Relaxed surfaces of SrCuO2 (P4/mmm)

Miller indices refer to the conventional cell with roughly a = 3.9 Å, c = 3.4 Å. A slab's termination, or an adsorbate's site, needn't be the most stable one. Unless it was free, the lattice is the bulk crystal's, which may come from another functional.

A (112) slab (14 Cu, 28 O and 14 Sr atoms), relaxed in r2SCAN:
56
Lattice="5.5288 0 0 0 13.028 0 0 0 25.6325" pbc="T T F"
O 1.805 2.224 8.057
O 1.805 8.738 8.057
Sr 2.669 4.309 8.505
Sr 2.669 10.823 8.505
Cu 2.707 0.823 8.613
Cu 2.707 7.337 8.613
O 4.137 6.296 9.21
O 4.137 12.81 9.21
O 1.346 6.195 9.305
O 1.346 12.709 9.305
Sr 0.06 1.783 9.813
Sr 0.06 8.297 9.813
Cu 5.475 5.082 9.903
Cu 5.475 11.596 9.903
O 4.078 3.841 10.483
O 4.078 10.355 10.483
O 1.312 3.943 10.668
O 1.312 10.457 10.668
Cu 2.739 2.704 11.298
Cu 2.739 9.218 11.298
Sr 2.748 5.974 11.421
Sr 2.748 12.488 11.421
O 1.363 1.545 12.045
O 1.363 8.059 12.045
O 4.144 1.574 12.087
O 4.144 8.088 12.087
Cu 5.51 0.386 12.816
Sr 5.502 3.643 12.816
Cu 5.51 6.9 12.816
Sr 5.502 10.157 12.816
O 4.144 5.712 13.545
O 4.144 12.226 13.545
O 1.363 5.741 13.588
O 1.363 12.255 13.588
Sr 2.748 1.311 14.211
Sr 2.748 7.825 14.211
Cu 2.739 4.582 14.334
Cu 2.739 11.096 14.334
O 1.312 3.343 14.965
O 1.312 9.857 14.965
O 4.078 3.445 15.149
O 4.078 9.959 15.149
Cu 5.475 2.204 15.73
Cu 5.475 8.718 15.73
Sr 0.06 5.503 15.82
Sr 0.06 12.017 15.82
O 1.346 1.091 16.328
O 1.346 7.605 16.328
O 4.137 0.99 16.422
O 4.137 7.503 16.422
Cu 2.707 6.463 17.019
Cu 2.707 12.977 17.019
Sr 2.669 2.977 17.128
Sr 2.669 9.491 17.128
O 1.805 5.062 17.575
O 1.805 11.576 17.575

A (311) slab (20 Cu, 40 O and 20 Sr atoms, net moment 4 μB), relaxed in r2SCAN:
80
Lattice="8.8333 0 0 1.9123 10.2439 0 0 0 27.036" pbc="T T F"
O 5.831 8.221 7.806
Cu 6.479 6.605 8.152
Sr 0.049 0.123 8.322
O 4.811 3.029 8.312
Sr 0.988 5.129 8.329
O 9.219 2.597 8.374
O 10.195 7.701 8.447
Cu 5.032 9.391 8.892
Cu 4.154 4.484 8.976
O 7.593 5.704 9.29
Sr 7.051 3.206 9.364
O 2.086 0.607 9.455
O 6.736 0.686 9.525
O 2.975 5.817 9.535
Sr 8.1 8.531 9.468
Cu 1.322 2.398 9.978
Cu 2.296 7.531 10.009
Sr 4.392 1.539 10.404
O 9.325 4.07 10.6
O 10.329 9.144 10.611
O 5.882 9.159 10.637
O 4.928 4.107 10.735
Sr 5.328 6.639 10.757
Cu 7.501 0.592 11.213
Cu 8.421 5.68 11.157
O 2.238 2.239 11.737
O 3.172 7.358 11.748
O 7.574 7.378 11.709
O 6.605 2.257 11.751
Sr 2.65 4.765 11.812
Sr 3.668 9.947 11.77
Cu 6.745 9.039 12.349
Cu 5.784 3.897 12.389
O 3.973 0.436 12.915
O 8.335 0.429 12.918
Sr 8.842 2.977 12.927
O 9.272 5.558 12.925
Sr 9.78 8.092 12.921
O 4.913 5.572 12.977
Cu 3.073 2.076 13.518
Cu 4.03 7.198 13.518
Sr 6.139 1.176 14.109
O 2.174 3.717 14.121
O 6.645 3.724 14.118
Sr 7.113 6.305 14.115
O 3.146 8.825 14.059
O 7.621 8.839 14.111
Cu 0.363 0.256 14.647
Cu 1.315 5.358 14.687
Sr 5.41 9.632 15.224
O 3.909 1.914 15.299
O 8.375 1.896 15.285
Sr 4.391 4.45 15.266
O 4.887 7.039 15.288
O 9.319 7.019 15.327
Cu 7.479 3.561 15.823
Cu 8.472 8.717 15.879
O 1.219 0.046 16.301
Sr 2.731 7.758 16.279
O 5.655 0.083 16.436
O 2.177 5.238 16.399
O 6.564 5.253 16.425
Sr 1.755 2.614 16.632
Cu 5.763 6.866 17.027
Cu 4.825 1.755 17.058
O 8.244 3.467 17.511
O 5.085 8.58 17.501
O 4.061 3.546 17.581
Sr 8.792 5.866 17.568
Sr 7.929 0.947 17.672
O 9.3 8.693 17.746
Cu 3.027 5.006 18.144
Cu 3.905 9.913 18.06
O 6.697 6.696 18.589
O 1.336 1.124 18.724
O 5.761 1.556 18.662
Sr 6.098 4.03 18.714
Sr 7.071 9.268 18.707
Cu 1.58 7.792 18.884
O 2.228 6.176 19.23

A (201) slab (14 Cu, 28 O and 14 Sr atoms), relaxed in r2SCAN:
56
Lattice="7.8189 0 0 3.9094 7.9211 0 0 0 27.3004" pbc="T T F"
Sr 3.91 4.808 7.895
O 3.909 7.185 8.404
O 7.819 7.461 8.463
Cu 5.901 7.421 8.606
Cu 9.737 7.421 8.606
O 2.081 3.415 8.684
O 5.738 3.415 8.684
Sr 7.819 2.123 9.233
Sr 3.91 1.873 9.473
O 1.914 0.465 10.303
O 5.905 0.465 10.303
O 3.91 4.443 10.298
Cu 5.877 4.389 10.269
Cu 9.76 4.389 10.269
O 7.819 4.299 10.363
Sr 7.819 6.794 11.052
Sr 3.909 6.896 11.087
Cu 1.94 1.412 11.949
O 3.909 1.385 11.938
Cu 5.879 1.412 11.949
O 7.819 1.431 11.937
O 5.872 5.369 11.936
O 9.766 5.369 11.936
Sr 3.909 3.873 12.814
Sr 7.819 3.854 12.82
O 3.909 6.32 13.649
O 1.968 2.361 13.65
O 5.851 2.361 13.65
Cu 5.864 6.322 13.65
O 7.819 6.324 13.651
Cu 9.774 6.322 13.65
Sr 3.91 0.849 14.486
Sr 7.819 0.868 14.48
Cu 1.94 3.31 15.351
O 3.909 3.337 15.362
Cu 5.879 3.31 15.351
O 7.819 3.291 15.363
O 5.856 7.274 15.365
O 9.782 7.274 15.365
Sr 7.819 5.747 16.213
Sr 3.909 5.849 16.248
O 7.819 0.423 16.937
Cu 1.942 0.334 17.031
O 3.909 0.28 17.003
Cu 5.877 0.333 17.032
O 5.905 4.257 16.997
O 9.733 4.257 16.997
Sr 3.909 2.849 17.827
Sr 7.819 2.6 18.067
O 2.081 1.307 18.617
O 5.738 1.307 18.617
Cu 5.828 5.222 18.694
Cu 9.81 5.222 18.695
O 3.909 5.182 18.837
O 7.819 5.458 18.897
Sr 7.819 7.835 19.406

A (101) slab (8 Cu, 16 O and 8 Sr atoms), relaxed in r2SCAN:
32
Lattice="5.2104 0 0 0 7.8189 0 0 0 25.7379" pbc="T T F"
O 1.631 5.864 8.029
O 3.175 0.121 9.042
O 3.175 3.789 9.042
Sr 0.607 4.01 8.966
Cu 3.155 5.864 8.996
Sr 0.607 7.718 8.966
Cu 3.351 1.955 9.123
O 4.868 1.955 10.279
O 4.678 5.864 10.284
O 0.983 0.005 11.559
Cu 1.042 1.955 11.561
O 0.983 3.904 11.559
Sr 3.588 3.923 11.585
Cu 0.973 5.864 11.557
Sr 3.588 7.805 11.585
O 2.481 1.955 12.872
O 2.421 5.864 12.866
Sr 1.314 0.014 14.153
Cu 3.929 1.955 14.181
Sr 1.314 3.896 14.153
O 3.919 3.915 14.179
Cu 3.86 5.864 14.177
O 3.919 7.813 14.179
O 0.224 1.955 15.454
O 0.033 5.864 15.459
Cu 1.55 5.864 16.615
Cu 1.747 1.955 16.742
O 1.726 4.03 16.696
O 1.726 7.698 16.696
Sr 4.295 0.1 16.771
Sr 4.295 3.809 16.771
O 3.271 1.955 17.709

A (100) slab (6 Cu, 12 O and 6 Sr atoms), relaxed in r2SCAN with the first 8 atoms held:
24
Lattice="5.2104 0 0 -0.6561 5.169 0 0 0 25.1736" pbc="T T F"
Sr 0 0 11.609
O 2.605 0 11.609
O -0.328 2.584 11.609
Sr 2.277 2.584 11.609
Cu 2.605 0 13.564
O 1.139 1.292 13.564
Cu -0.328 2.584 13.564
O 3.416 3.877 13.564
O 2.605 0 7.71
O -0.328 2.584 7.71
Sr 0 0 7.794
Sr 2.277 2.584 7.794
Cu 2.605 0 9.646
O 1.139 1.292 9.632
Cu -0.328 2.584 9.646
O 3.416 3.877 9.632
O 2.605 0 15.474
O -0.328 2.584 15.474
Sr 0 0 15.603
Sr 2.277 2.584 15.603
Cu 2.605 0 17.402
Cu -0.328 2.584 17.402
O 1.139 1.292 17.492
O 3.416 3.877 17.492

A (311) slab (10 Cu, 20 O and 10 Sr atoms, net moment 2 μB), relaxed in r2SCAN with the first 16 atoms held:
40
Lattice="5.2104 0 0 -1.621 8.6833 0 0 0 26.4542" pbc="T T F"
O 0.328 4.068 11.191
Sr 2.933 4.068 11.191
O -0.482 8.409 11.191
Cu 3.261 7.256 11.773
Sr 0 1.76 12.354
O 2.605 1.76 12.354
O 1.795 6.102 12.354
Cu 0.328 4.948 12.936
O 4.072 3.794 13.518
Sr 0.656 8.136 13.518
O 3.261 8.136 13.518
Cu 2.605 2.64 14.1
O 1.139 1.486 14.682
O 0.328 5.828 14.682
Sr 2.933 5.828 14.682
Cu 4.882 0.332 15.263
O -0.824 6.463 7.75
Sr 2.882 2.26 7.791
O 0.312 2.212 7.861
Cu 3.128 5.465 8.394
Sr -1.538 8.612 8.81
O 1.916 4.13 8.933
O 2.682 0.096 8.968
Cu 0.335 3.161 9.437
Sr 0.639 6.375 9.866
O 4.105 2.084 10.042
O 3.234 6.389 10.111
Cu 2.634 0.883 10.642
Sr -0.002 3.595 15.737
O 2.581 3.469 15.808
O 1.852 7.837 15.865
Cu 0.346 6.698 16.474
Sr 2.34 1.141 16.98
O 3.975 5.587 16.982
O 4.804 1.166 17.159
Cu 2.804 4.255 17.591
O 0.343 7.667 18.059
Sr 3.045 7.493 18.152
Cu 0.256 2.418 18.343
O 1.782 3.272 18.681

A (301) slab (18 Cu, 36 O and 18 Sr atoms, net moment 0.5 μB), relaxed in r2SCAN:
72
Lattice="7.8189 0 0 0 11.0484 0 0 0 26.3695" pbc="T T F"
O 1.955 5.917 7.919
O 3.913 10.23 8.253
O 7.816 10.23 8.253
Sr 0.103 4.6 8.387
Sr 3.806 4.6 8.387
Cu 1.955 10.176 8.362
Cu 5.864 10.177 8.373
O 5.864 3.103 8.915
O 1.955 2.957 9.001
Sr 3.92 1.371 9.524
Sr 7.808 1.371 9.524
Cu 1.955 6.86 9.469
O 4.019 6.748 9.565
O 7.71 6.748 9.565
Cu 5.864 6.914 9.665
O 1.955 10.837 10.194
O 5.864 10.835 10.204
O 0.021 3.674 10.744
O 3.888 3.674 10.744
Cu 5.864 3.716 10.716
Sr 0.014 9.169 10.659
Sr 3.895 9.169 10.659
Cu 1.955 3.649 10.765
O 1.955 7.625 11.316
O 5.864 7.642 11.428
O 0.002 0.478 11.943
O 3.908 0.478 11.943
Cu 1.955 0.476 11.972
Cu 5.864 0.46 11.989
Sr 0.019 5.984 11.986
Sr 3.89 5.984 11.986
O 5.864 4.38 12.549
O 1.955 4.359 12.561
Sr 3.924 2.767 13.185
Sr 7.804 2.767 13.185
Cu 1.955 8.291 13.185
O 3.92 8.291 13.185
Cu 5.864 8.291 13.185
O 7.809 8.291 13.185
O 1.955 1.174 13.809
O 5.864 1.153 13.821
O 0.002 5.055 14.427
Cu 1.955 5.057 14.398
O 3.908 5.055 14.427
Cu 5.864 5.074 14.381
Sr 0.019 10.598 14.383
Sr 3.89 10.598 14.383
O 5.864 8.94 14.942
O 1.955 8.957 15.053
O 0.021 1.86 15.625
Cu 1.955 1.884 15.604
O 3.888 1.86 15.625
Cu 5.864 1.817 15.653
Sr 0.014 7.412 15.711
Sr 3.895 7.412 15.711
O 1.955 5.745 16.176
O 5.864 5.747 16.166
Cu 5.864 9.668 16.704
Sr 3.92 4.163 16.845
Sr 7.808 4.163 16.845
O 4.019 9.834 16.805
O 7.71 9.834 16.805
Cu 1.955 9.722 16.901
O 1.955 2.576 17.369
O 5.864 2.43 17.454
Sr 0.103 0.933 17.983
Sr 3.806 0.933 17.983
Cu 1.955 6.406 18.007
Cu 5.864 6.405 17.996
O 3.913 6.352 18.116
O 7.816 6.352 18.116
O 1.955 10.665 18.45

A (212) slab (18 Cu, 36 O and 18 Sr atoms, net moment 4 μB), relaxed in r2SCAN:
72
Lattice="5.2104 0 0 -0.6561 16.4699 0 0 0 26.4425" pbc="T T F"
Sr 2.121 15.598 7.712
O 4.537 16.123 7.734
O 2.717 11.484 8.229
O 1.147 13.592 8.445
Cu 0.403 1.208 8.473
O 4.045 5.08 8.666
Cu 3.184 9.842 8.682
Sr 0.242 11.462 8.674
Sr 2.933 3.033 9.003
O 0.256 2.948 9.064
Cu 2.666 13.066 9.398
O 1.951 0.671 9.487
Cu 0.299 4.764 9.632
O 4.002 8.642 9.689
Sr 2.941 6.58 10.133
Sr -0.041 14.915 10.105
O 2.64 14.925 10.159
O 0.361 6.482 10.339
O 4.1 12.549 10.598
Cu 0.377 8.441 10.677
Cu 3.324 0.278 10.768
O 1.772 4.3 10.805
O 0.458 10.379 11.108
O 3.274 2.114 11.409
Sr 3.007 10.317 11.441
Sr 0.668 2.11 11.491
Cu 0.37 12.187 11.844
Cu 3.265 3.951 12.031
O 1.781 8.092 12.007
O 4.083 16.342 12.038
O 0.306 14.03 12.529
Sr 2.934 14.04 12.542
O 3.215 5.791 12.645
Sr 0.657 5.803 12.671
O 1.801 11.771 13.15
Cu 3.261 7.658 13.221
Cu 0.328 15.893 13.221
O 4.721 3.545 13.293
Sr 0.655 9.512 13.772
O 3.308 9.524 13.798
O 1.007 1.285 13.914
Sr 3.588 1.275 13.901
O 4.742 7.223 14.435
Cu 3.257 11.364 14.411
O 1.784 15.443 14.404
Cu 0.943 3.128 14.599
Sr 3.516 4.998 15.002
Sr 0.645 13.205 14.952
O 3.249 13.201 15.033
O 0.854 4.936 15.334
O 4.751 11.015 15.637
Cu 3.199 15.037 15.674
O 2.423 2.766 15.845
Cu 0.935 6.875 15.766
O 0.951 8.833 16.103
Sr 1.353 0.4 16.338
O 3.883 0.39 16.283
Sr 3.581 8.736 16.31
O 2.521 6.673 16.753
Cu 1.013 10.551 16.81
Cu 3.856 2.249 17.045
O 4.572 14.644 16.956
Sr 3.59 12.282 17.44
O 1.056 12.367 17.378
Sr 1.071 3.853 17.769
Cu 3.339 5.473 17.76
O 2.478 10.235 17.776
O 0.165 1.723 17.998
Cu 0.909 14.107 17.97
O 3.806 3.831 18.213
O 1.329 15.662 18.709
Sr 3.746 16.187 18.73
